Relaxed surfaces of NiSi (Pnma)

Miller indices refer to the conventional cell with roughly a = 5.2 Å, b = 3.3 Å, c = 5.6 Å. A slab's termination, or an adsorbate's site, needn't be the most stable one. Unless it was free, the lattice is the bulk crystal's, which may come from another functional.

A (211) slab (24 Ni and 24 Si atoms), relaxed in r2SCAN:
48
Lattice="6.4918 0 0 -3.4654 7.6837 0 0 0 24.6954" pbc="T T F"
Si -0.179 0.582 7.233
Si -0.871 5.004 7.537
Si -1.052 7.541 7.465
Ni 1.885 2.103 7.616
Ni 3.568 6.145 7.569
Ni 0.991 6.44 7.797
Ni -0.59 2.725 7.877
Si 2.244 4.366 7.967
Si 3.864 2.417 8.663
Ni 5.38 0.629 9.415
Ni 0.417 4.39 9.426
Si 0.769 2.006 9.54
Ni 4.275 4.545 9.486
Si -2.601 7.016 9.557
Ni 2.747 0.717 9.67
Si 0.672 6.543 10.067
Si 2.335 4.579 10.716
Ni 3.705 2.669 11.204
Si -0.931 4.112 11.341
Ni -1.273 6.455 11.305
Si 5.661 1.481 11.496
Ni 2.554 6.782 11.46
Ni 1.039 2.908 11.602
Si 2.412 0.979 11.99
Si 0.614 6.705 12.706
Ni 1.988 4.775 13.094
Ni 0.473 0.902 13.235
Si -2.635 6.203 13.199
Ni 4.299 1.229 13.391
Si 3.957 3.572 13.355
Ni -0.679 5.015 13.491
Si 0.691 3.105 13.979
Si 2.354 1.14 14.629
Ni 0.279 6.966 15.026
Si 5.628 0.668 15.138
Ni -1.249 3.139 15.209
Si 2.257 5.678 15.155
Ni 2.61 3.293 15.269
Ni -2.354 7.055 15.281
Si -0.838 5.267 16.033
Si 0.782 3.317 16.729
Ni 3.617 4.958 16.818
Ni 2.035 1.244 16.898
Ni -0.542 1.538 17.127
Ni 1.141 5.581 17.08
Si 4.078 0.142 17.23
Si 3.897 2.68 17.158
Si 3.205 7.101 17.462

A (113) slab (28 Ni and 28 Si atoms), relaxed in r2SCAN:
56
Lattice="6.1077 0 0 -0.5826 10.0799 0 0 0 24.2558" pbc="T T F"
Si 3.742 3.454 7.298
Ni -0.163 3.073 7.383
Ni 3.165 5.93 7.491
Si 1.375 7.42 7.454
Si 1.588 4.389 7.724
Ni 3.227 8.559 7.905
Si 5.408 9.434 7.882
Ni 5.289 7.166 8.072
Si 2.197 0.012 8.307
Ni 2.224 2.296 8.571
Si 5.308 4.922 8.562
Ni 4.43 0.837 8.694
Si 0.019 2.182 9.349
Ni 1.073 6.089 9.373
Si 3.41 6.931 9.502
Ni 3.192 4.57 9.565
Ni 0.493 0.03 10.091
Si -0.236 7.823 10.132
Si 3.669 2.406 10.269
Ni 1.992 8.538 10.287
Ni 5.405 3.878 10.797
Si 3.736 9.98 10.789
Ni 1.405 2.29 11.117
Si 1.521 4.591 11.111
Si 3.991 5.427 11.621
Ni 4.114 7.744 11.624
Si 1.869 0.081 11.852
Ni 0.113 6.218 11.862
Ni 3.57 1.523 12.394
Si 1.815 7.661 12.404
Si 5.8 2.314 12.634
Ni 5.094 10.077 12.632
Si 2.163 3.151 13.145
Ni 2.279 5.452 13.138
Ni 4.386 3.864 13.459
Si 5.472 7.841 13.467
Si 0.014 5.336 13.987
Ni 1.109 9.284 13.969
Si 3.336 9.999 14.124
Ni 3.191 7.712 14.165
Ni 0.492 3.171 14.691
Si 0.273 0.81 14.753
Ni 2.61 1.653 14.883
Si 3.665 5.559 14.907
Ni 5.361 6.905 15.562
Si 4.484 2.82 15.694
Ni 1.459 5.445 15.685
Si 1.487 7.73 15.949
Ni 4.502 0.575 16.183
Si 3.801 8.387 16.374
Ni -0.127 9.262 16.351
Si 2.095 3.352 16.531
Si 2.308 0.321 16.801
Ni 0.519 1.811 16.765
Ni 3.846 4.669 16.873
Si -0.058 4.288 16.958

A (122) slab (32 Ni and 32 Si atoms), relaxed in r2SCAN:
64
Lattice="6.4918 0 0 -1.7327 10.605 0 0 0 25.0083" pbc="T T F"
Si 0.523 1.128 7.286
Si 3.834 0.313 7.425
Ni 5.518 4.739 7.562
Ni 5.036 2.191 7.74
Ni 2.447 2.061 8.019
Si 3.513 3.985 7.969
Si 0.6 3.366 8.268
Si -1.049 6.792 8.343
Ni 0.153 10.23 8.365
Si 2.275 5.964 8.554
Ni 4.039 10.376 8.617
Ni 3.482 7.799 9.043
Ni 0.859 7.739 9.2
Si 2.11 9.567 9.495
Ni 0.343 5.286 9.601
Si -1.085 8.884 9.699
Si 5.599 1.733 9.845
Ni 4.21 5.402 9.857
Si 2.363 1.025 10.058
Ni 3.647 2.875 10.251
Ni 1.006 2.877 10.573
Si 2.274 4.727 10.864
Ni 0.413 0.302 11.027
Si 5.533 4.011 11.072
Si 3.909 7.354 11.176
Ni 4.25 0.45 11.294
Si 0.647 6.736 11.319
Ni 1.975 8.521 11.649
Ni -0.726 8.526 12.009
Si 0.584 10.326 12.311
Ni 5.244 5.99 12.363
Si 3.951 2.496 12.491
Si 3.834 9.664 12.517
Ni 2.542 6.17 12.645
Si 0.71 1.834 12.698
Ni 2.019 3.634 13
Ni 5.811 3.639 13.359
Ni 5.268 1.106 13.714
Si 0.646 5.425 13.689
Si 3.876 4.806 13.832
Si 2.253 8.149 13.937
Ni 2.613 1.253 13.981
Si -0.98 7.433 14.145
Ni 0.288 9.284 14.435
Ni 4.139 9.286 14.757
Si 0.663 0.53 14.95
Ni 3.576 6.758 15.152
Si 2.186 10.427 15.163
Si 2.379 3.276 15.309
Ni 0.95 6.874 15.408
Si 5.676 2.593 15.513
Ni 0.435 4.421 15.809
Ni 4.304 4.361 15.965
Ni 3.747 1.784 16.391
Si -0.981 6.196 16.454
Ni 1.14 1.93 16.643
Si 2.342 5.368 16.665
Si 0.694 8.795 16.741
Si 4.273 8.175 17.039
Ni -1.153 10.099 16.989
Ni 2.749 9.97 17.268
Ni 2.267 7.421 17.447
Si 5.684 1.242 17.584
Si 2.504 0.427 17.722

A (101) slab (12 Ni and 12 Si atoms), relaxed in r2SCAN:
24
Lattice="3.3539 0 0 0 7.5465 0 0 0 24.5475" pbc="T T F"
Si 0.838 6.753 7.058
Si 0.838 2.307 7.613
Ni 2.515 0.727 7.803
Ni 0.838 4.584 7.946
Ni 2.515 2.969 9.181
Ni 0.838 6.812 9.329
Si 2.515 5.232 9.36
Si 2.515 0.787 10.032
Si 0.838 2.698 10.734
Si 0.838 5.771 11.395
Ni 2.515 4.2 11.538
Ni 0.838 0.492 11.6
Ni 2.515 6.414 12.947
Ni 0.838 2.705 13.01
Si 2.515 1.134 13.152
Si 2.515 4.208 13.814
Si 0.838 6.118 14.515
Ni 2.515 0.093 15.218
Si 0.838 1.674 15.187
Ni 0.838 3.936 15.366
Ni 2.515 2.321 16.602
Ni 0.838 6.178 16.745
Si 2.515 4.598 16.934
Si 2.515 0.152 17.489

A (210) slab (24 Ni and 24 Si atoms), relaxed in r2SCAN:
48
Lattice="5.5583 0 0 0 8.4291 0 0 0 25.7299" pbc="T T F"
Si 3.602 3.167 7.138
Si 4.736 7.382 7.138
Ni 3.797 0.975 7.401
Ni 4.54 5.189 7.401
Ni 1.873 2.275 8.418
Si 0.622 4.159 8.43
Ni 0.906 6.49 8.418
Si 2.157 8.374 8.43
Si 5.184 1.846 8.883
Si 3.153 6.06 8.883
Ni 3.853 3.765 9.402
Ni 4.484 7.98 9.402
Ni 1.042 0.736 10.375
Ni 1.737 4.951 10.375
Si 2.351 2.632 10.62
Si 0.429 6.847 10.62
Si 3.173 0.169 11.067
Si 5.164 4.383 11.067
Ni 4.52 2.028 11.268
Ni 3.818 6.243 11.268
Ni 1.052 3.307 12.389
Ni 1.727 7.521 12.389
Si 0.475 1.016 12.651
Si 2.304 5.231 12.651
Si 3.254 2.776 13.079
Si 5.083 6.991 13.079
Ni 3.832 0.486 13.341
Ni 4.506 4.7 13.341
Ni 1.741 1.764 14.462
Ni 1.039 5.979 14.462
Si 0.394 3.624 14.663
Si 2.385 7.838 14.663
Si 5.13 1.16 15.11
Si 3.208 5.375 15.11
Ni 3.821 3.056 15.355
Ni 4.516 7.271 15.355
Ni 1.074 0.027 16.327
Ni 1.705 4.242 16.327
Si 2.405 1.947 16.847
Si 0.374 6.161 16.847
Ni 4.652 1.517 17.312
Si 4.937 3.848 17.3
Ni 3.685 5.732 17.312
Si 3.401 8.062 17.3
Ni 1.018 2.818 18.329
Ni 1.761 7.032 18.329
Si 0.823 0.625 18.592
Si 1.956 4.84 18.592

A (212) slab (28 Ni and 28 Si atoms), relaxed in r2SCAN with the first 20 atoms held:
56
Lattice="7.5465 0 0 3.4526 7.6895 0 0 0 25.2416" pbc="T T F"
Si 6.781 1.449 10.604
Ni 8.292 3.296 10.739
Si 5.227 7.019 10.956
Ni 10.52 6.915 11.141
Ni 4.573 4.787 11.508
Si 2.32 4.684 11.692
Ni 3.348 0.717 11.909
Si 4.859 2.564 12.045
Si 6.781 4.375 12.244
Ni 8.292 6.221 12.379
Si 1.774 2.255 12.596
Ni 7.067 2.151 12.781
Ni 1.121 0.023 13.148
Si 9.866 7.61 13.332
Ni 3.348 3.643 13.549
Si 4.859 5.49 13.684
Si 6.781 7.3 13.884
Ni 4.84 1.457 14.019
Si 9.321 5.181 14.236
Ni 7.067 5.077 14.421
Ni 6.894 0.251 7.264
Si 3.024 3.226 7.287
Si 0.916 1.939 7.411
Ni 4.073 5.217 7.591
Si 5.041 1.273 7.653
Ni 2.911 1.026 7.988
Si 5.773 6.487 8.318
Ni 8.022 6.717 8.274
Si 8.323 4.37 8.627
Ni 6.721 2.537 8.659
Si 10.177 6.317 8.868
Ni 0.791 0.398 9.192
Si 5.192 4.141 9.2
Ni 2.919 4.032 9.564
Ni 4.564 1.918 9.898
Si 2.329 1.793 10.09
Ni 6.802 5.466 10.251
Si 8.296 7.346 10.407
Ni 8.681 2.95 14.76
Si 6.405 2.866 15.003
Ni 3.349 6.546 15.158
Si 1.4 0.722 15.337
Si 3.354 2.514 15.518
Ni 4.885 4.459 15.704
Ni 3.632 0.237 16.017
Si 5.909 0.401 15.964
Ni 8.717 5.879 16.354
Ni 7.469 1.879 16.788
Si 6.538 5.688 16.825
Si 8.936 3.666 16.989
Ni 4.86 7.167 17.161
Si 3.271 5.504 17.261
Ni 3.584 3.274 17.581
Si 5.916 3.368 17.581
Ni 4.99 1.317 17.802
Si 2.632 1.233 17.915

A (102) slab (40 Ni and 40 Si atoms), relaxed in r2SCAN with the first 28 atoms held:
80
Lattice="6.7077 0 0 0 11.6239 0 0 0 26.1842" pbc="T T F"
Ni 2.515 3.034 11.236
Ni 5.869 3.034 11.236
Ni 0.838 8.59 11.872
Ni 4.192 8.59 11.872
Si 0.838 6.39 12.4
Si 4.192 6.39 12.4
Ni 0.838 11.157 12.494
Ni 4.192 11.157 12.494
Si 2.515 1.217 12.748
Si 5.869 1.217 12.748
Si 0.838 3.266 12.8
Si 4.192 3.266 12.8
Ni 2.515 4.95 13.054
Ni 5.869 4.95 13.054
Si 2.515 9.717 13.148
Si 5.869 9.717 13.148
Ni 2.515 7.517 13.676
Ni 5.869 7.517 13.676
Ni 0.838 1.449 14.312
Ni 4.192 1.449 14.312
Si 0.838 10.873 14.841
Si 4.192 10.873 14.841
Ni 0.838 4.016 14.935
Ni 4.192 4.016 14.935
Si 2.515 5.7 15.189
Si 5.869 5.7 15.189
Si 0.838 7.749 15.241
Si 4.192 7.749 15.241
Ni 4.192 11.385 7.403
Si 4.192 9.258 7.647
Ni 4.192 2.219 7.733
Ni 0.838 2.366 7.704
Si 2.597 3.911 7.792
Si 5.788 3.911 7.792
Si 0.838 6.129 7.798
Si 4.192 5.746 7.882
Si 0.838 8.629 7.921
Si 2.378 0.785 8.146
Si 6.007 0.785 8.146
Ni 2.803 7.6 8.205
Ni 5.582 7.6 8.205
Ni 2.396 10.173 8.781
Ni 5.988 10.173 8.781
Ni 0.838 4.226 9.376
Ni 4.192 4.096 9.534
Si 4.192 1.895 9.94
Si 0.838 1.99 9.925
Ni 0.838 6.725 10.017
Ni 4.192 6.639 10.108
Si 2.534 8.363 10.309
Si 5.85 8.363 10.309
Si 4.192 10.428 10.288
Si 0.838 10.427 10.386
Ni 2.497 0.492 10.578
Ni 5.888 0.492 10.578
Si 2.497 5.235 10.697
Si 5.888 5.235 10.697
Ni 2.525 9.449 15.497
Ni 5.86 9.449 15.497
Si 2.517 2.554 15.567
Si 5.868 2.554 15.567
Ni 2.489 0.356 16.102
Ni 5.896 0.356 16.102
Ni 0.838 5.929 16.729
Ni 4.192 5.941 16.732
Si 0.838 3.688 17.338
Si 4.192 3.733 17.335
Ni 4.192 8.426 17.33
Ni 0.838 8.468 17.345
Si 4.192 0.613 17.684
Si 2.734 10.176 17.739
Si 5.651 10.176 17.739
Si 0.838 0.649 17.761
Ni 2.546 2.26 17.813
Ni 5.838 2.26 17.813
Si 2.494 7.076 17.955
Si 5.891 7.076 17.955
Ni 2.503 4.866 18.277
Ni 5.882 4.866 18.277
Ni 0.838 10.403 18.878

A (311) slab (32 Ni and 32 Si atoms), relaxed in r2SCAN with the first 23 atoms held:
64
Lattice="6.4918 0 0 1.2936 10.0135 0 0 0 25.4443" pbc="T T F"
Ni 3.711 2.405 10.716
Ni 1.048 2.667 10.964
Si 5.658 1.246 11.135
Si 7.106 6.668 11.381
Ni 3.492 8.607 11.516
Ni 7.32 8.95 11.627
Si 2.413 0.875 11.761
Si 3.86 6.297 12.008
Ni 1.978 4.876 12.179
Ni 5.807 5.138 12.427
Si 3.926 3.716 12.599
Si 5.373 9.139 12.845
Ni 0.465 1.064 12.98
Ni 4.294 1.407 13.09
Si 0.68 3.345 13.225
Si 2.127 8.768 13.472
Ni 6.737 7.346 13.643
Ni 4.074 7.608 13.891
Si 2.193 6.187 14.063
Si 2.347 1.596 14.309
Ni 5.224 3.534 14.444
Ni 2.561 3.877 14.554
Si 5.439 5.816 14.689
Si 7.456 9.375 7.116
Ni 2.215 1.158 7.279
Ni 6.106 1.578 7.338
Si 2.306 3.397 7.506
Si 3.79 8.878 7.513
Ni 1.925 7.553 7.931
Ni 5.812 7.829 8.06
Si 3.894 6.378 8.157
Si 4.142 1.795 8.374
Ni 6.887 3.705 8.648
Ni 4.187 4.092 8.686
Si 7.114 5.941 8.694
Si 0.875 1.382 9.102
Ni 6.741 9.982 9.304
Ni 2.852 0.195 9.518
Si 2.23 8.858 9.672
Si 2.279 4.243 9.89
Ni 5.218 6.119 10.033
Ni 2.553 6.486 10.182
Si 5.442 8.393 10.261
Si 5.546 3.82 10.528
Si 5.601 1.217 14.946
Ni 5.006 9.824 15.06
Ni 1.084 0.017 15.338
Si 6.995 8.635 15.471
Si 0.637 4.021 15.793
Ni 3.499 6.022 15.878
Ni 0.837 6.321 15.966
Si 3.838 8.294 16.3
Si 3.836 3.564 16.432
Ni 1.936 2.13 16.629
Ni 5.798 2.5 16.804
Si 3.96 1.052 17.071
Ni 1.829 8.293 17.235
Ni 5.8 8.866 17.326
Si 6.465 0.444 17.436
Si 5.392 6.601 17.368
Ni 6.685 4.771 17.876
Si 2.135 6.15 17.903
Ni 4.063 4.925 18.113
Si 2.122 3.695 18.304
